Relaxed point defects in LiScS2 (Pmmn)

Each is one defect in a periodic cell, named by the atoms that it adds and removes. Nearby atoms may have rearranged, and its site needn't be the most stable one. Unless it was free, the lattice is the bulk crystal's, which may come from another functional.

P in place of one S atom (Li12PS23Sc12, charge +3), loosely relaxed in r2SCAN+rVV10:
48
Lattice="3.6759 5.1583 7.5148 3.6759 -5.1583 7.5148 11.0277 0 0" pbc="T T T"
Sc 2.811 -1.182 2.699
Sc 10.073 -1.17 2.734
Sc 6.425 -1.297 2.807
S 6.432 1.263 2.978
S 2.712 1.4 3.012
S 10.167 1.396 3.013
S 4.535 -1.332 4.656
S 8.316 -1.321 4.658
S 11.951 -1.143 4.669
Sc 4.618 1.298 4.864
Sc 8.255 1.306 4.861
Sc 11.942 1.353 4.904
S 6.426 -3.921 6.501
Li 6.415 -1.304 6.589
Li 10.111 -1.12 6.617
S 6.436 1.326 6.551
S 10.106 1.328 6.571
S 13.791 1.318 6.562
Li 13.799 -1.13 6.664
Li 6.438 3.867 6.767
Li 13.901 3.633 7.049
Li 10.06 3.643 7.074
Li 4.627 1.295 8.303
Li 8.251 1.318 8.313
Li 11.931 1.285 8.348
S 8.339 -1.37 8.361
S 11.899 -1.385 8.358
Li 4.755 -3.875 8.543
Li 8.116 -3.896 8.507
Li 11.909 -3.923 8.457
S 4.572 -1.339 8.49
S 11.929 3.848 8.649
S 4.611 3.928 8.584
S 8.28 3.932 8.564
Sc 13.644 -1.25 10.019
Sc 6.568 -1.238 9.987
Sc 10.111 -1.335 10.157
S 6.513 1.324 10.303
S 13.715 1.319 10.323
S 10.102 1.263 10.453
Sc 15.638 1.613 11.845
S 8.221 -1.31 11.965
S 11.974 -1.303 11.978
Sc 8.305 1.207 12.275
Sc 11.912 1.222 12.276
P 15.613 -0.545 13.025
S 14.074 0.809 13.784
S 17.172 0.794 13.799

P in place of one S atom (Li12PS23Sc12, atomic moments summing to 0.5 μB), loosely relaxed in r2SCAN+rVV10:
48
Lattice="3.6759 5.1583 7.5148 3.6759 -5.1583 7.5148 11.0277 0 0" pbc="T T T"
Sc 2.774 -1.287 2.672
Sc 6.435 -1.286 2.666
Sc 10.114 -1.287 2.68
S 2.776 1.281 2.944
S 6.439 1.293 2.96
S 10.101 1.302 2.955
S 8.267 -1.293 4.547
S 11.95 -1.292 4.527
S 4.594 -1.295 4.563
Sc 4.595 1.276 4.827
Sc 8.27 1.278 4.849
Sc 11.941 1.261 4.832
S 6.425 -3.865 6.541
S 13.779 -3.893 6.533
S 10.101 -3.842 6.543
S 6.426 1.278 6.54
S 10.102 1.266 6.544
S 13.78 1.303 6.535
Li 10.142 3.872 6.645
Li 6.438 -1.292 6.707
Li 10.092 -1.287 6.669
Li 13.771 -1.291 6.682
Li 6.441 3.865 6.69
Li 13.849 3.866 6.746
Li 8.265 -3.871 8.339
Li 11.935 -3.872 8.337
Li 4.593 1.285 8.347
Li 8.262 1.291 8.336
Li 11.929 1.293 8.328
Li 4.599 -3.875 8.351
S 4.573 -1.303 8.511
S 8.287 -1.289 8.473
S 11.943 -1.291 8.481
S 4.606 3.864 8.5
S 8.279 3.867 8.479
S 11.95 3.875 8.487
Sc 6.445 -1.286 10.181
Sc 10.095 -1.288 10.186
Sc 13.736 -1.288 10.184
S 6.452 1.302 10.458
S 10.115 1.29 10.475
S 13.777 1.279 10.472
S 8.261 -1.296 12.075
S 11.933 -1.293 12.078
P 15.662 -1.29 12.118
Sc 8.272 1.288 12.341
Sc 15.615 1.313 12.343
Sc 11.942 1.292 12.364
